Relaxed structures from a DFT study of interstitial Ti in SiC (P63mc)

They can include metastable forms and reference structures, such as a clean host or a free molecule. Learned potentials proposed many of the starting structures, and made any amorphous part.

A periodic cell (C200Si200Ti, charge +2, net moment 2 μB), relaxed in r2SCAN:
401
Lattice="15.3893 0 0 -7.6947 13.3275 0 0 0 20.1545" pbc="T T T"
C 9.233 5.223 1.841
C -2.985 10.716 1.841
C 6.062 10.716 1.841
C 3.081 0.003 1.889
C 6.166 0.01 1.883
C 9.233 0 1.884
C 12.3 0.01 1.883
C 15.385 0.003 1.889
C -1.54 2.665 1.888
C 1.538 2.667 1.889
C 4.617 2.665 1.888
C 7.691 2.651 1.883
C 10.775 2.651 1.883
C 0 5.331 1.889
C 3.077 5.331 1.889
C 6.155 5.327 1.889
C 12.311 5.327 1.889
C -4.612 7.994 1.891
C -1.536 7.999 1.889
C 1.538 7.998 1.888
C 4.613 7.999 1.889
C 7.689 7.994 1.891
C -6.156 10.669 1.891
C 0.013 10.667 1.883
C 3.063 10.667 1.883
Si 9.233 6.911 2.392
Si -4.447 9.873 2.392
Si 7.523 9.873 2.392
Si -0.001 1.786 2.52
Si 3.077 1.786 2.52
Si 6.155 1.777 2.519
Si 9.233 1.77 2.519
Si 12.311 1.777 2.519
Si -1.532 4.439 2.52
Si 1.538 4.443 2.521
Si 4.609 4.439 2.52
Si 7.669 4.404 2.52
Si 10.797 4.404 2.52
Si -3.056 7.096 2.525
Si 0.007 7.104 2.52
Si 3.07 7.104 2.52
Si 6.133 7.096 2.525
Si -1.493 9.772 2.52
Si 1.538 9.774 2.519
Si 4.57 9.772 2.52
Si 0.006 12.443 2.519
Si 3.071 12.443 2.519
Si -6.156 12.465 2.525
Si -3.057 12.481 2.52
Si 6.134 12.481 2.52
Ti 9.233 8.885 3.427
C -0.002 1.783 4.416
C 3.079 1.783 4.416
C 6.155 1.778 4.415
C 9.233 1.775 4.415
C 12.311 1.778 4.415
C -1.535 4.439 4.416
C 1.538 4.443 4.416
C 4.612 4.439 4.416
C 7.691 4.435 4.414
C 10.775 4.435 4.414
C -3.052 7.093 4.417
C 0.005 7.107 4.416
C 3.072 7.107 4.416
C 6.129 7.093 4.417
C 9.233 7.06 4.449
C -4.575 9.798 4.449
C -1.531 9.776 4.414
C 1.538 9.774 4.415
C 4.608 9.776 4.414
C 7.652 9.798 4.449
C -3.073 12.446 4.414
C 0.001 12.44 4.415
C 3.076 12.44 4.415
C 6.15 12.446 4.414
C -6.156 12.47 4.417
Si 3.089 0.019 5.048
Si 6.164 0.006 5.045
Si 9.233 0 5.043
Si 12.302 0.006 5.045
Si 15.377 0.019 5.048
Si -1.54 2.666 5.043
Si 1.538 2.67 5.044
Si 4.617 2.666 5.044
Si 7.694 2.655 5.045
Si 10.772 2.655 5.045
Si 0.003 5.33 5.044
Si 3.074 5.33 5.044
Si 6.145 5.312 5.048
Si 12.321 5.312 5.048
Si -1.517 7.998 5.048
Si 1.538 7.997 5.043
Si 4.594 7.998 5.048
Si 0.009 10.668 5.045
Si 3.068 10.668 5.045
Si 9.233 5.288 5.063
Si -4.532 7.948 5.112
Si 7.609 7.948 5.112
Si -3.041 10.684 5.063
Si 6.118 10.684 5.063
Si -6.156 10.761 5.112
C -0.003 0.002 6.931
C 3.08 0.002 6.931
C 6.157 0.001 6.931
C 9.233 0 6.93
C 12.31 0.001 6.931
C -1.54 2.666 6.929
C 1.538 2.666 6.929
C 4.616 2.666 6.929
C 7.694 2.664 6.931
C 10.772 2.664 6.931
C -3.078 5.329 6.931
C 0 5.331 6.929
C 3.077 5.331 6.929
C 6.155 5.329 6.931
C 9.233 5.325 6.939
C -1.537 7.998 6.931
C 1.538 7.997 6.929
C 4.613 7.998 6.931
C -3.073 10.666 6.939
C 0.001 10.663 6.931
C 3.076 10.663 6.931
C 6.15 10.665 6.939
C -4.611 7.993 6.957
C 7.687 7.993 6.957
C -6.156 10.67 6.957
Si 1.538 0.893 7.565
Si 4.62 0.892 7.566
Si 7.696 0.888 7.565
Si 10.77 0.888 7.565
Si 13.846 0.892 7.566
Si 6.154 3.55 7.566
Si 9.233 3.544 7.571
Si 12.312 3.55 7.566
Si 0 3.554 7.563
Si 3.077 3.555 7.563
Si -1.536 6.218 7.565
Si 1.538 6.22 7.563
Si 4.613 6.218 7.565
Si 7.69 6.203 7.58
Si 10.776 6.203 7.58
Si -3.062 8.891 7.58
Si 0.004 8.887 7.566
Si 3.073 8.887 7.566
Si 6.139 8.891 7.58
Si 9.233 8.885 7.577
Si -4.605 11.562 7.58
Si -1.53 11.556 7.571
Si 1.538 11.553 7.565
Si 4.607 11.556 7.571
Si 7.682 11.562 7.58
C 1.538 0.889 9.457
C 4.617 0.889 9.457
C 7.694 0.889 9.457
C 10.772 0.889 9.456
C 13.849 0.889 9.457
C 0 3.554 9.455
C 3.077 3.554 9.455
C 6.155 3.554 9.457
C 9.233 3.552 9.459
C 12.311 3.554 9.457
C -1.54 6.22 9.456
C 1.538 6.22 9.455
C 4.616 6.22 9.457
C 7.694 6.217 9.463
C 10.772 6.217 9.463
C -3.076 8.887 9.463
C 0 8.886 9.457
C 3.077 8.886 9.457
C 6.153 8.887 9.463
C 9.233 8.885 9.46
C -4.615 11.552 9.463
C -1.538 11.552 9.459
C 1.538 11.551 9.456
C 4.615 11.552 9.459
C 7.692 11.552 9.463
Si -0.001 0.004 10.084
Si 3.078 0.004 10.084
Si 6.156 0.002 10.083
Si 9.233 0 10.081
Si 12.31 0.002 10.083
Si -1.538 2.666 10.082
Si 1.538 2.667 10.081
Si 4.615 2.666 10.082
Si 7.693 2.664 10.083
Si 10.773 2.664 10.083
Si -3.075 5.329 10.084
Si 0.001 5.331 10.081
Si 3.076 5.331 10.081
Si 6.152 5.329 10.084
Si 9.233 5.327 10.087
Si -4.615 7.996 10.086
Si -1.536 7.996 10.084
Si 1.538 7.996 10.082
Si 4.612 7.996 10.084
Si 7.692 7.996 10.086
Si -6.156 10.665 10.086
Si -3.075 10.665 10.087
Si 0.001 10.662 10.083
Si 3.076 10.662 10.083
Si 6.152 10.665 10.087
C 0 0.001 11.969
C 3.077 0.001 11.969
C 6.155 0.001 11.968
C 9.233 0 11.967
C 12.311 0.001 11.968
C -1.539 2.666 11.968
C 1.538 2.666 11.968
C 4.616 2.666 11.968
C 7.694 2.666 11.968
C 10.772 2.666 11.968
C -3.078 5.331 11.969
C 0 5.331 11.968
C 3.077 5.331 11.968
C 6.154 5.331 11.969
C 9.233 5.331 11.971
C -4.617 7.997 11.97
C -1.539 7.996 11.969
C 1.538 7.996 11.968
C 4.615 7.996 11.969
C 7.694 7.997 11.97
C -6.156 10.663 11.97
C -3.078 10.663 11.971
C 0 10.662 11.968
C 3.077 10.662 11.968
C 6.155 10.663 11.971
Si 0 1.779 12.599
Si 3.077 1.779 12.599
Si 6.154 1.778 12.597
Si 9.233 1.777 12.597
Si 12.312 1.778 12.597
Si -1.538 4.443 12.598
Si 1.538 4.443 12.598
Si 4.615 4.443 12.599
Si 7.693 4.442 12.598
Si 10.773 4.442 12.598
Si -3.077 7.108 12.599
Si 0.001 7.107 12.599
Si 3.076 7.107 12.599
Si 6.154 7.108 12.599
Si 9.233 7.108 12.599
Si -4.617 9.774 12.599
Si -1.538 9.774 12.598
Si 1.538 9.773 12.597
Si 4.615 9.774 12.598
Si 7.693 9.774 12.599
Si -6.156 12.441 12.599
Si -3.078 12.441 12.598
Si 0 12.44 12.597
Si 3.077 12.44 12.597
Si 6.155 12.441 12.598
C 0 1.778 14.493
C 3.077 1.778 14.493
C 6.154 1.778 14.49
C 9.233 1.778 14.491
C 12.312 1.778 14.49
C -1.539 4.443 14.493
C 1.538 4.443 14.494
C 4.615 4.443 14.493
C 7.694 4.443 14.493
C 10.773 4.443 14.493
C -3.078 7.108 14.493
C 0 7.108 14.493
C 3.077 7.108 14.493
C 6.155 7.108 14.493
C 9.233 7.108 14.494
C -4.617 9.774 14.494
C -1.539 9.773 14.493
C 1.538 9.773 14.49
C 4.616 9.773 14.493
C 7.694 9.774 14.494
C -6.156 12.44 14.493
C -3.079 12.44 14.493
C -0.001 12.439 14.491
C 3.077 12.439 14.491
C 6.156 12.44 14.493
Si -0.001 0.002 15.112
Si 3.078 0.002 15.112
Si 6.156 0.002 15.109
Si 9.233 0 15.11
Si 12.311 0.002 15.109
Si -1.539 2.666 15.113
Si 1.538 2.667 15.114
Si 4.616 2.666 15.113
Si 7.693 2.665 15.109
Si 10.773 2.665 15.109
Si -3.077 5.33 15.112
Si 0 5.331 15.114
Si 3.077 5.331 15.114
Si 6.154 5.33 15.112
Si 9.233 5.33 15.11
Si -4.617 7.996 15.11
Si -1.538 7.996 15.112
Si 1.538 7.996 15.113
Si 4.615 7.996 15.112
Si 7.693 7.996 15.11
Si -6.156 10.663 15.11
Si -3.077 10.663 15.11
Si 0.001 10.662 15.109
Si 3.076 10.662 15.109
Si 6.154 10.663 15.11
C 0 0.002 17.004
C 3.077 0.002 17.004
C 6.155 0.003 16.999
C 9.233 0 17
C 12.311 0.003 16.999
C -1.539 2.666 17.004
C 1.538 2.666 17.006
C 4.616 2.666 17.004
C 7.692 2.664 16.999
C 10.774 2.664 16.999
C -3.077 5.331 17.004
C 0 5.331 17.006
C 3.077 5.331 17.006
C 6.154 5.331 17.004
C 9.233 5.329 17.004
C -4.617 7.997 17.004
C -1.538 7.996 17.004
C 1.538 7.996 17.004
C 4.615 7.996 17.004
C 7.694 7.997 17.004
C -6.156 10.663 17.004
C -3.077 10.663 17.004
C 0.002 10.661 16.999
C 3.075 10.661 16.999
C 6.153 10.663 17.004
Si 1.538 0.891 17.631
Si 4.617 0.89 17.629
Si 7.695 0.888 17.626
Si 10.771 0.888 17.626
Si 13.849 0.89 17.629
Si 9.233 3.545 17.617
Si 0 3.555 17.632
Si 3.077 3.555 17.632
Si 6.155 3.553 17.629
Si 12.311 3.553 17.629
Si -1.538 6.219 17.631
Si 1.538 6.22 17.632
Si 4.614 6.219 17.631
Si 7.692 6.217 17.623
Si 10.774 6.217 17.623
Si -3.075 8.885 17.623
Si 0.001 8.886 17.629
Si 3.076 8.886 17.629
Si 6.152 8.885 17.623
Si 9.233 8.885 17.621
Si -4.616 11.554 17.623
Si -1.531 11.556 17.617
Si 1.538 11.552 17.626
Si 4.608 11.556 17.617
Si 7.693 11.554 17.623
C 1.538 0.889 19.531
C 4.618 0.889 19.529
C 7.696 0.888 19.524
C 10.77 0.888 19.524
C 13.849 0.889 19.529
C 9.233 3.536 19.511
C -0.001 3.554 19.531
C 3.077 3.554 19.531
C 6.156 3.553 19.529
C 12.31 3.553 19.529
C -1.54 6.22 19.531
C 1.538 6.22 19.531
C 4.616 6.22 19.531
C 7.694 6.216 19.528
C 10.772 6.216 19.528
C -3.075 8.887 19.528
C 0 8.886 19.529
C 3.077 8.886 19.529
C 6.152 8.887 19.528
C 9.233 8.885 19.527
C -4.614 11.553 19.528
C -1.524 11.56 19.511
C 1.538 11.553 19.524
C 4.601 11.56 19.511
C 7.691 11.553 19.528
Si -0.002 0.007 20.148
Si 3.079 0.007 20.148
Si 6.16 0.006 20.144
Si 9.233 0 20.146
Si 12.306 0.006 20.144
Si 7.691 2.659 20.144
Si 10.775 2.659 20.144
Si -3.073 5.327 20.148
Si 6.15 5.327 20.148
Si 9.233 5.301 20.099
Si -4.615 7.996 20.125
Si -1.533 7.995 20.148
Si 4.609 7.995 20.148
Si 7.692 7.996 20.125
Si -6.156 10.665 20.125
Si -3.052 10.678 20.099
Si 0.007 10.664 20.144
Si 3.07 10.664 20.144
Si 6.129 10.678 20.099
Si -1.538 2.667 20.15
Si 1.538 2.668 20.151
Si 4.615 2.667 20.15
Si 0.001 5.33 20.151
Si 3.075 5.33 20.151
Si 1.538 7.996 20.15

A periodic cell (C200Si200Ti, charge +1, net moment 3 μB), relaxed in r2SCAN:
401
Lattice="15.3893 0 0 -7.6947 13.3275 0 0 0 20.1545" pbc="T T T"
Si 9.233 0.001 -0.002
Si -1.539 2.666 -0.002
Si 1.538 2.666 -0.002
Si 4.616 2.666 -0.002
Si 7.694 2.666 -0.002
Si 10.772 2.666 -0.002
Si -3.078 5.332 -0.002
Si 0 5.332 -0.001
Si 3.077 5.332 -0.001
Si 6.155 5.332 -0.002
Si -1.539 7.997 -0.002
Si 1.538 7.997 -0.001
Si 4.616 7.997 -0.002
Si 0 10.662 -0.002
Si 3.077 10.662 -0.002
C 0.002 0.002 1.882
C 3.075 0.002 1.882
C 6.154 0 1.89
C 9.233 0.001 1.891
C 12.312 0 1.89
C -1.539 2.667 1.889
C 1.538 2.666 1.889
C 4.616 2.666 1.889
C 7.695 2.666 1.891
C 10.772 2.666 1.891
C -3.078 5.331 1.889
C 0 5.331 1.89
C 3.077 5.331 1.89
C 6.155 5.331 1.889
C 9.233 5.333 1.89
C -4.615 7.998 1.882
C -1.539 7.997 1.889
C 1.538 7.997 1.89
C 4.616 7.997 1.889
C 7.692 7.998 1.882
C -6.156 10.662 1.883
C -3.078 10.66 1.882
C 0 10.662 1.889
C 3.077 10.662 1.889
C 6.155 10.66 1.882
Si 0 1.777 2.515
Si 3.076 1.777 2.515
Si 6.154 1.779 2.514
Si 9.233 1.777 2.517
Si 12.312 1.779 2.514
Si -1.538 4.444 2.518
Si 1.538 4.443 2.519
Si 4.615 4.444 2.518
Si 7.692 4.443 2.514
Si 10.774 4.443 2.514
Si -3.078 7.109 2.515
Si 0 7.108 2.519
Si 3.077 7.108 2.519
Si 6.155 7.109 2.515
Si 9.233 7.117 2.503
Si -4.618 9.774 2.51
Si -1.54 9.773 2.515
Si 1.538 9.773 2.518
Si 4.617 9.773 2.515
Si 7.695 9.774 2.51
Si -6.156 12.439 2.51
Si -3.086 12.435 2.503
Si 0 12.437 2.514
Si 3.077 12.437 2.514
Si 6.163 12.435 2.503
C 0 1.776 4.413
C 3.077 1.776 4.413
C 6.154 1.776 4.417
C 9.233 1.777 4.422
C 12.312 1.776 4.417
C -1.54 4.443 4.417
C 1.538 4.443 4.416
C 4.617 4.443 4.417
C 7.694 4.445 4.417
C 10.772 4.445 4.417
C -3.079 7.109 4.413
C -0.001 7.109 4.416
C 3.078 7.109 4.416
C 6.156 7.109 4.413
C 9.233 7.127 4.393
C -4.619 9.775 4.406
C -1.541 9.774 4.413
C 1.538 9.774 4.417
C 4.617 9.774 4.413
C 7.696 9.775 4.406
C -6.156 12.438 4.406
C -3.095 12.43 4.393
C -0.002 12.439 4.417
C 3.079 12.439 4.417
C 6.171 12.43 4.393
Si 9.233 0.001 5.035
Si -1.535 2.667 5.037
Si 1.538 2.666 5.037
Si 4.612 2.667 5.037
Si 7.694 2.666 5.035
Si 10.772 2.666 5.035
Si -3.075 5.335 5.037
Si 0.001 5.332 5.038
Si 3.076 5.332 5.038
Si 6.152 5.335 5.037
Si 9.233 5.361 4.989
Si -4.616 8.004 5.029
Si -1.539 7.997 5.037
Si 1.538 7.996 5.038
Si 4.616 7.997 5.037
Si 7.692 8.004 5.029
Si -6.156 10.662 5.031
Si -3.083 10.658 5.029
Si -0.002 10.658 5.037
Si 3.079 10.658 5.037
Si 6.16 10.658 5.029
Si -7.688 13.326 5.028
Si -4.624 13.326 5.028
Si -1.565 13.313 4.99
Si 4.642 13.313 4.99
C -1.534 2.664 6.93
C 1.538 2.665 6.927
C 4.611 2.664 6.93
C 7.687 2.67 6.949
C 10.779 2.67 6.949
C -3.077 5.337 6.93
C 0 5.332 6.929
C 3.077 5.332 6.929
C 6.154 5.337 6.93
C 9.233 5.443 6.872
C -4.614 8.013 6.92
C -1.54 7.997 6.927
C 1.538 7.996 6.929
C 4.617 7.997 6.927
C 7.691 8.013 6.92
C -6.156 10.662 6.922
C -3.091 10.652 6.92
C -0.005 10.659 6.93
C 3.082 10.659 6.93
C 6.168 10.652 6.92
C -7.68 13.322 6.92
C -4.633 13.322 6.92
C -1.636 13.272 6.872
C 1.538 13.32 6.949
C 4.713 13.272 6.872
Si 7.512 0.784 7.477
Si 10.954 0.784 7.477
Si 9.233 3.765 7.477
Si 1.538 0.888 7.557
Si 4.572 0.888 7.559
Si 13.894 0.888 7.559
Si 0.005 3.557 7.56
Si 3.072 3.557 7.56
Si 6.138 3.564 7.57
Si 12.328 3.564 7.57
Si -1.534 6.224 7.561
Si 1.538 6.22 7.56
Si 4.611 6.224 7.561
Si 7.672 6.259 7.559
Si 10.794 6.259 7.559
Si -3.079 8.886 7.557
Si -0.001 8.879 7.56
Si 3.078 8.879 7.56
Si 6.156 8.886 7.557
Si 9.233 8.892 7.558
Si -4.623 11.547 7.558
Si -1.562 11.513 7.559
Si 1.538 11.531 7.57
Si 4.639 11.513 7.559
Si 7.7 11.547 7.558
Ti 9.233 1.777 8.484
C 7.609 0.84 9.465
C 10.857 0.84 9.465
C 1.538 0.889 9.453
C 4.6 0.885 9.452
C 13.866 0.885 9.452
C 0.004 3.556 9.455
C 3.073 3.556 9.455
C 6.133 3.567 9.461
C 12.333 3.567 9.461
C 9.233 3.652 9.465
C -1.536 6.223 9.455
C 1.538 6.22 9.455
C 4.613 6.223 9.455
C 7.689 6.236 9.452
C 10.777 6.236 9.452
C -3.078 8.885 9.453
C -0.002 8.881 9.455
C 3.079 8.881 9.455
C 6.155 8.885 9.453
C 9.233 8.889 9.453
C -4.62 11.549 9.453
C -1.551 11.538 9.452
C 1.538 11.526 9.461
C 4.628 11.538 9.452
C 7.697 11.549 9.453
Si -1.524 2.664 10.083
Si 1.538 2.665 10.08
Si 4.601 2.664 10.083
Si 7.638 2.698 10.13
Si 10.828 2.698 10.13
Si -3.072 5.346 10.083
Si 0.001 5.333 10.08
Si 3.075 5.333 10.08
Si 6.149 5.346 10.083
Si 9.233 5.378 10.096
Si -4.616 8.008 10.082
Si -1.54 7.997 10.08
Si 1.538 7.995 10.08
Si 4.617 7.997 10.08
Si 7.692 8.008 10.082
Si 3.087 10.65 10.083
Si -6.156 10.662 10.081
Si -3.087 10.655 10.082
Si -0.01 10.65 10.083
Si 6.164 10.655 10.082
Si -7.685 13.324 10.082
Si -4.628 13.324 10.082
Si -1.579 13.305 10.096
Si 1.538 13.264 10.13
Si 4.656 13.305 10.096
C -1.537 2.664 11.969
C 1.538 2.665 11.968
C 4.613 2.664 11.969
C 7.69 2.668 11.986
C 10.776 2.668 11.986
C -3.078 5.335 11.969
C 0 5.331 11.968
C 3.077 5.331 11.968
C 6.155 5.335 11.969
C 9.233 5.345 11.978
C -4.618 8 11.97
C -1.54 7.997 11.968
C 1.538 7.997 11.968
C 4.617 7.997 11.968
C 7.694 8 11.97
C -6.156 10.662 11.969
C -3.081 10.661 11.97
C -0.004 10.661 11.969
C 3.08 10.661 11.969
C 6.158 10.661 11.97
C -7.692 13.326 11.97
C -4.62 13.326 11.97
C -1.551 13.321 11.978
C 1.538 13.324 11.986
C 4.628 13.321 11.978
Si 0.003 1.776 12.602
Si 3.074 1.776 12.602
Si 6.144 1.772 12.608
Si 9.233 1.777 12.6
Si 12.322 1.772 12.608
Si -1.538 4.444 12.6
Si 1.538 4.443 12.6
Si 4.615 4.444 12.6
Si 7.693 4.456 12.608
Si 10.773 4.456 12.608
Si -3.078 7.112 12.602
Si -0.001 7.109 12.6
Si 3.077 7.109 12.6
Si 6.155 7.112 12.602
Si 9.233 7.119 12.608
Si -4.619 9.775 12.603
Si -1.543 9.772 12.602
Si 1.538 9.772 12.6
Si 4.619 9.772 12.602
Si 7.696 9.775 12.603
Si -6.156 12.438 12.603
Si -3.088 12.434 12.608
Si -0.011 12.432 12.608
Si 3.088 12.432 12.608
Si 6.164 12.434 12.608
C 0 1.777 14.495
C 3.077 1.777 14.495
C 6.154 1.776 14.497
C 9.233 1.777 14.493
C 12.312 1.776 14.497
C -1.54 4.443 14.494
C 1.538 4.443 14.494
C 4.616 4.443 14.494
C 7.694 4.445 14.497
C 10.772 4.445 14.497
C -3.079 7.109 14.495
C -0.001 7.108 14.494
C 3.077 7.108 14.494
C 6.155 7.109 14.495
C 9.233 7.112 14.499
C -4.618 9.774 14.496
C -1.54 9.774 14.495
C 1.538 9.774 14.494
C 4.617 9.774 14.495
C 7.694 9.774 14.496
C -6.156 12.439 14.496
C -3.081 12.438 14.499
C -0.002 12.439 14.497
C 3.079 12.439 14.497
C 6.158 12.438 14.499
Si 0.001 0 15.12
Si 3.076 0 15.12
Si 6.153 -0.001 15.121
Si 9.233 0 15.119
Si 12.313 -0.001 15.121
Si -1.538 2.667 15.119
Si 1.538 2.667 15.118
Si 4.614 2.666 15.119
Si 7.694 2.666 15.119
Si 10.772 2.666 15.119
Si -3.077 5.333 15.119
Si 0 5.332 15.117
Si 3.077 5.332 15.117
Si 6.154 5.333 15.119
Si 9.233 5.334 15.121
Si -4.617 7.998 15.12
Si -1.539 7.997 15.118
Si 1.538 7.996 15.117
Si 4.616 7.997 15.118
Si 7.694 7.998 15.12
Si -6.156 10.662 15.119
Si -3.079 10.661 15.12
Si -0.001 10.661 15.119
Si 3.078 10.661 15.119
Si 6.156 10.661 15.12
C 0 0.001 17.007
C 3.077 0.001 17.007
C 6.155 0 17.008
C 9.233 0.001 17.007
C 12.311 0 17.008
C -1.539 2.666 17.007
C 1.538 2.667 17.006
C 4.616 2.666 17.007
C 7.694 2.666 17.007
C 10.772 2.666 17.007
C -3.078 5.331 17.007
C 0 5.332 17.006
C 3.077 5.332 17.006
C 6.155 5.331 17.007
C 9.233 5.332 17.008
C -4.617 7.997 17.007
C -1.539 7.997 17.006
C 1.538 7.997 17.006
C 4.616 7.996 17.006
C 7.694 7.997 17.007
C -6.156 10.662 17.006
C -3.078 10.662 17.007
C 0 10.662 17.007
C 3.077 10.662 17.007
C 6.155 10.662 17.007
Si 1.538 0.89 17.635
Si 4.616 0.889 17.636
Si 7.694 0.889 17.636
Si 10.772 0.889 17.636
Si 13.85 0.889 17.636
Si 0 3.555 17.636
Si 3.077 3.555 17.636
Si 6.155 3.555 17.636
Si 9.233 3.555 17.636
Si 12.311 3.555 17.636
Si -1.539 6.22 17.636
Si 1.538 6.22 17.636
Si 4.616 6.22 17.636
Si 7.694 6.22 17.636
Si 10.773 6.22 17.636
Si -3.077 8.885 17.635
Si 0 8.885 17.636
Si 3.077 8.885 17.636
Si 6.154 8.885 17.635
Si 9.233 8.886 17.635
Si -4.617 11.551 17.635
Si -1.539 11.55 17.636
Si 1.538 11.551 17.636
Si 4.616 11.55 17.636
Si 7.694 11.551 17.635
C 1.538 0.891 19.529
C 4.617 0.889 19.531
C 7.694 0.889 19.532
C 10.772 0.889 19.532
C 13.85 0.889 19.531
C -0.001 3.555 19.532
C 3.077 3.555 19.532
C 6.156 3.554 19.532
C 9.233 3.554 19.532
C 12.311 3.554 19.532
C -1.539 6.22 19.532
C 1.538 6.22 19.532
C 4.616 6.22 19.532
C 7.694 6.219 19.531
C 10.772 6.219 19.531
C -3.077 8.885 19.529
C 0 8.885 19.532
C 3.077 8.885 19.532
C 6.154 8.885 19.529
C 9.233 8.885 19.529
C -4.617 11.551 19.529
C -1.539 11.551 19.531
C 1.538 11.551 19.532
C 4.616 11.551 19.531
C 7.694 11.551 19.529
Si 0.001 0.001 20.148
Si 3.076 0.001 20.148
Si -4.616 7.998 20.148
Si 7.693 7.998 20.148
Si -6.156 10.662 20.149
Si -3.078 10.661 20.148
Si 6.155 10.661 20.148
Si 6.155 0 20.152
Si 12.311 0 20.152
Si 9.233 5.332 20.152
